Relaxed structures: Fm-3m KF(100) on Pnma Sb2S3(100)

10 cells of KF(100) on 3 of Sb2S3(100), with [021] along [001]; the film is strained by −2.4% and −4.9% in the plane and +1.5% along its normal. The learned potential PET-MAD placed the film on the substrate, for up to three pairs of terminations. DFT then relaxed up to 6 Å on each side of the interface, with the rest of the substrate held and the rest of the film rigid, and the same atoms of each slab alone.

The interface (70 F, 70 K, 72 S and 48 Sb atoms), relaxed in r2SCAN+rVV10:
260
Lattice="0 11.2201 0 -11.5166 0 0 0 0 53.76" pbc="T T F"
S -10.566 2.081 6.526
S -6.727 2.081 6.526
S -2.888 2.081 6.526
Sb -8.645 0.428 7.215
Sb -4.806 0.428 7.215
Sb -0.967 0.428 7.215
S -8.645 4.945 7.267
S -4.807 4.945 7.267
S -0.968 4.945 7.267
S -10.561 9.772 8.343
S -6.722 9.772 8.343
S -2.883 9.772 8.343
Sb -10.565 3.829 8.454
Sb -6.726 3.829 8.454
Sb -2.887 3.829 8.454
Sb -8.642 7.598 9.203
Sb -4.803 7.598 9.203
Sb -0.964 7.598 9.203
S -8.642 1.307 9.486
S -4.803 1.307 9.486
S -0.964 1.307 9.486
S -10.562 6.249 10.238
S -6.724 6.249 10.238
S -2.885 6.249 10.238
Sb -10.568 10.801 10.579
Sb -6.729 10.801 10.579
Sb -2.89 10.801 10.579
S -8.643 9.023 11.254
S -4.805 9.023 11.254
S -0.966 9.023 11.254
S -10.557 3.47 12.256
S -6.718 3.47 12.256
S -2.879 3.47 12.256
Sb -8.637 5.224 12.909
Sb -4.799 5.224 12.909
Sb -0.96 5.224 12.909
S -8.637 0.681 13.18
S -4.799 0.681 13.18
S -0.96 0.681 13.18
S -10.557 6.979 14.029
S -6.718 6.979 14.029
S -2.879 6.979 14.029
Sb -10.557 1.948 14.274
Sb -6.718 1.948 14.274
Sb -2.879 1.948 14.274
Sb -8.637 9.272 14.93
Sb -4.799 9.272 14.93
Sb -0.96 9.272 14.93
S -8.637 4.241 15.174
S -4.799 4.241 15.174
S -0.96 4.241 15.174
S -10.557 10.539 16.023
S -6.718 10.539 16.023
S -2.879 10.539 16.023
Sb -10.557 5.997 16.295
Sb -6.718 5.997 16.295
Sb -2.879 5.997 16.295
S -8.637 7.751 16.947
S -4.799 7.751 16.947
S -0.96 7.751 16.947
S -10.557 2.14 17.978
S -6.718 2.14 17.978
S -2.879 2.14 17.978
Sb -8.637 0.387 18.63
Sb -4.799 0.387 18.63
Sb -0.96 0.387 18.63
S -8.637 4.929 18.902
S -4.799 4.929 18.902
S -0.96 4.929 18.902
S -10.557 9.851 19.751
S -6.718 9.851 19.751
S -2.879 9.851 19.751
Sb -10.557 3.662 19.995
Sb -6.718 3.662 19.995
Sb -2.879 3.662 19.995
Sb -8.637 7.558 20.651
Sb -4.799 7.558 20.651
Sb -0.96 7.558 20.651
S -8.637 1.369 20.896
S -4.799 1.369 20.896
S -0.96 1.369 20.896
S -10.557 6.291 21.745
S -6.718 6.291 21.745
S -2.879 6.291 21.745
Sb -10.557 10.834 22.016
Sb -6.718 10.834 22.016
Sb -2.879 10.834 22.016
S -8.637 9.08 22.669
S -4.799 9.08 22.669
S -0.96 9.08 22.669
S -10.505 3.412 23.648
S -6.75 3.413 23.658
S -2.892 3.439 23.666
Sb -8.625 5.153 24.273
Sb -4.746 5.279 24.381
Sb -0.999 5.268 24.377
S -8.629 0.6 24.689
S -4.804 0.665 24.68
S -0.953 0.683 24.682
S -10.591 6.945 25.415
S -6.688 6.96 25.418
S -2.865 6.887 25.455
Sb -10.57 2.032 25.704
Sb -6.705 2.001 25.698
Sb -2.861 2.062 25.723
Sb -8.645 9.495 26.351
Sb -4.778 9.488 26.355
Sb -0.968 9.47 26.39
S -0.92 4.101 26.545
S -4.838 4.145 26.569
S -8.635 4.242 26.58
S -10.56 10.542 27.622
S -6.708 10.537 27.592
S -2.879 10.591 27.6
Sb -6.693 6.023 27.663
Sb -10.505 6.056 27.675
Sb -2.867 6.127 27.942
S -8.638 7.695 28.318
S -4.773 7.76 28.32
S -0.951 7.76 28.326
F -2.875 6.053 30.275
K -2.877 0.369 31.014
K -10.933 1.491 31.02
K -7.486 2.631 31.034
K -4.036 3.738 31.014
K -9.782 9.357 31.016
K -6.322 10.472 31.028
F -5.175 1.533 31.135
F -1.739 2.663 31.13
F -9.787 3.777 31.098
F -6.303 4.908 31.074
K -0.55 4.863 31.081
F -8.629 0.398 31.163
K -8.624 6.03 31.233
F -0.572 10.498 31.24
F -10.957 7.085 31.252
K -5.185 7.161 31.325
K -1.727 8.299 31.266
F -7.45 8.241 31.359
F -4.015 9.366 31.362
F -4.01 3.813 33.689
F -0.602 4.903 33.741
K -8.637 0.396 33.783
F -2.875 0.415 33.813
F -10.94 1.534 33.787
K -5.176 1.532 33.774
K -1.72 2.624 33.784
F -7.487 2.657 33.766
K -9.795 3.759 33.793
K -6.338 4.874 33.816
F -9.793 9.375 33.823
F -6.331 10.522 33.832
K -0.569 10.505 33.833
F -8.618 5.999 33.856
K -2.859 6.006 33.948
K -10.912 7.14 33.856
F -5.137 7.103 33.886
F -1.737 8.223 33.861
K -7.482 8.283 33.894
K -4.042 9.418 33.901
F -8.632 0.405 36.509
K -2.874 0.405 36.509
K -10.935 1.527 36.509
F -5.177 1.527 36.509
K -7.48 2.649 36.509
F -1.722 2.649 36.509
F -9.784 3.771 36.509
K -4.025 3.771 36.509
F -6.329 4.893 36.509
K -0.57 4.893 36.509
K -8.632 6.015 36.509
F -2.874 6.015 36.509
F -10.935 7.137 36.509
K -5.177 7.137 36.509
F -7.48 8.259 36.509
K -1.722 8.259 36.509
K -9.784 9.381 36.509
F -4.025 9.381 36.509
K -6.329 10.503 36.509
F -0.57 10.503 36.509
K -8.632 0.405 39.185
F -2.874 0.405 39.185
F -10.935 1.527 39.185
K -5.177 1.527 39.185
F -7.48 2.649 39.185
K -1.722 2.649 39.185
K -9.784 3.771 39.185
F -4.025 3.771 39.185
K -6.329 4.893 39.185
F -0.57 4.893 39.185
F -8.632 6.015 39.185
K -2.874 6.015 39.185
K -10.935 7.137 39.185
F -5.177 7.137 39.185
K -7.48 8.259 39.185
F -1.722 8.259 39.185
F -9.784 9.381 39.185
K -4.025 9.381 39.185
F -6.329 10.503 39.185
K -0.57 10.503 39.185
F -8.632 0.405 41.862
K -2.874 0.405 41.862
K -10.935 1.527 41.862
F -5.177 1.527 41.862
K -7.48 2.649 41.862
F -1.722 2.649 41.862
F -9.784 3.771 41.862
K -4.025 3.771 41.862
F -6.329 4.893 41.862
K -0.57 4.893 41.862
K -8.632 6.015 41.862
F -2.874 6.015 41.862
F -10.935 7.137 41.862
K -5.177 7.137 41.862
F -7.48 8.259 41.862
K -1.722 8.259 41.862
K -9.784 9.381 41.862
F -4.025 9.381 41.862
K -6.329 10.503 41.862
F -0.57 10.503 41.862
K -8.624 0.412 44.542
F -2.867 0.414 44.549
F -10.929 1.536 44.549
K -5.169 1.534 44.542
F -7.474 2.658 44.549
K -1.714 2.656 44.542
K -9.775 3.778 44.542
F -4.019 3.78 44.549
K -6.32 4.9 44.542
F -0.564 4.902 44.549
F -8.626 6.024 44.549
K -2.865 6.022 44.542
K -10.927 7.144 44.542
F -5.17 7.146 44.549
K -7.472 8.266 44.542
F -1.716 8.268 44.549
F -9.777 9.39 44.549
K -4.017 9.388 44.542
F -6.322 10.512 44.549
K -0.562 10.51 44.542
F -8.633 0.406 47.203
K -2.874 0.405 47.225
K -10.935 1.527 47.225
F -5.178 1.528 47.203
K -7.48 2.649 47.225
F -1.723 2.65 47.203
F -9.784 3.772 47.203
K -4.025 3.771 47.225
F -6.329 4.894 47.203
K -0.57 4.893 47.225
K -8.632 6.015 47.225
F -2.874 6.016 47.203
F -10.936 7.138 47.203
K -5.177 7.137 47.225
F -7.481 8.26 47.203
K -1.722 8.259 47.225
K -9.784 9.381 47.225
F -4.026 9.382 47.203
K -6.329 10.503 47.225
F -0.571 10.504 47.203

The strained slab of Fm-3m KF(100) alone (70 F and 70 K atoms), relaxed in r2SCAN+rVV10:
140
Lattice="0 11.2201 0 -11.5166 0 0 0 0 30.24" pbc="T T F"
F -8.639 0.41 7.104
K -2.878 0.409 7.08
K -10.941 1.53 7.077
F -5.182 1.531 7.102
K -7.485 2.652 7.082
F -1.729 2.653 7.103
F -9.788 3.775 7.105
K -4.033 3.774 7.08
F -6.336 4.897 7.104
K -0.574 4.896 7.076
K -8.636 6.02 7.088
F -2.879 6.018 7.098
F -10.941 7.143 7.108
K -5.18 7.141 7.071
F -7.482 8.264 7.102
K -1.728 8.268 7.091
K -9.786 9.386 7.074
F -4.03 9.386 7.104
K -6.333 10.508 7.078
F -0.575 10.508 7.101
K -8.638 0.408 9.777
F -2.878 0.406 9.766
F -10.941 1.53 9.766
K -5.18 1.529 9.777
F -7.484 2.653 9.77
K -1.727 2.651 9.773
K -9.788 3.771 9.775
F -4.03 3.775 9.766
K -6.329 4.898 9.777
F -0.576 4.896 9.764
F -8.636 6.018 9.766
K -2.877 6.02 9.769
K -10.937 7.14 9.78
F -5.181 7.142 9.765
K -7.485 8.261 9.774
F -1.729 8.265 9.772
F -9.789 9.385 9.767
K -4.032 9.385 9.775
F -6.336 10.507 9.767
K -0.573 10.504 9.775
F -8.631 0.403 12.452
K -2.873 0.403 12.452
K -10.934 1.525 12.452
F -5.176 1.525 12.452
K -7.479 2.647 12.452
F -1.721 2.647 12.452
F -9.783 3.769 12.452
K -4.024 3.769 12.452
F -6.328 4.891 12.452
K -0.569 4.891 12.452
K -8.631 6.013 12.452
F -2.873 6.013 12.452
F -10.934 7.135 12.452
K -5.176 7.135 12.452
F -7.479 8.257 12.452
K -1.721 8.257 12.452
K -9.783 9.379 12.452
F -4.024 9.379 12.452
K -6.328 10.501 12.452
F -0.569 10.501 12.452
K -8.631 0.403 15.129
F -2.873 0.403 15.129
F -10.934 1.525 15.129
K -5.176 1.525 15.129
F -7.479 2.647 15.129
K -1.721 2.647 15.129
K -9.783 3.769 15.129
F -4.024 3.769 15.129
K -6.328 4.891 15.129
F -0.569 4.891 15.129
F -8.631 6.013 15.129
K -2.873 6.013 15.129
K -10.934 7.135 15.129
F -5.176 7.135 15.129
K -7.479 8.257 15.129
F -1.721 8.257 15.129
F -9.783 9.379 15.129
K -4.024 9.379 15.129
F -6.328 10.501 15.129
K -0.569 10.501 15.129
F -8.631 0.403 17.806
K -2.873 0.403 17.806
K -10.934 1.525 17.806
F -5.176 1.525 17.806
K -7.479 2.647 17.806
F -1.721 2.647 17.806
F -9.783 3.769 17.806
K -4.024 3.769 17.806
F -6.328 4.891 17.806
K -0.569 4.891 17.806
K -8.631 6.013 17.806
F -2.873 6.013 17.806
F -10.934 7.135 17.806
K -5.176 7.135 17.806
F -7.479 8.257 17.806
K -1.721 8.257 17.806
K -9.783 9.379 17.806
F -4.024 9.379 17.806
K -6.328 10.501 17.806
F -0.569 10.501 17.806
K -8.623 0.41 20.486
F -2.866 0.412 20.492
F -10.928 1.534 20.492
K -5.168 1.532 20.486
F -7.473 2.656 20.492
K -1.713 2.654 20.486
K -9.774 3.776 20.486
F -4.018 3.778 20.492
K -6.319 4.898 20.486
F -0.563 4.9 20.492
F -8.624 6.022 20.492
K -2.864 6.02 20.486
K -10.926 7.142 20.486
F -5.169 7.144 20.492
K -7.471 8.264 20.486
F -1.714 8.266 20.492
F -9.776 9.388 20.492
K -4.016 9.386 20.486
F -6.321 10.51 20.492
K -0.561 10.508 20.486
F -8.632 0.404 23.147
F -5.176 1.526 23.147
F -1.722 2.648 23.147
F -9.783 3.77 23.147
F -6.328 4.892 23.147
F -2.873 6.014 23.147
F -10.935 7.136 23.147
F -7.48 8.258 23.147
F -4.025 9.38 23.147
F -0.57 10.502 23.147
K -2.873 0.403 23.169
K -10.934 1.525 23.169
K -7.479 2.647 23.169
K -4.024 3.769 23.169
K -0.569 4.891 23.169
K -8.631 6.013 23.169
K -5.176 7.136 23.169
K -1.721 8.258 23.169
K -9.782 9.38 23.169
K -6.327 10.502 23.169
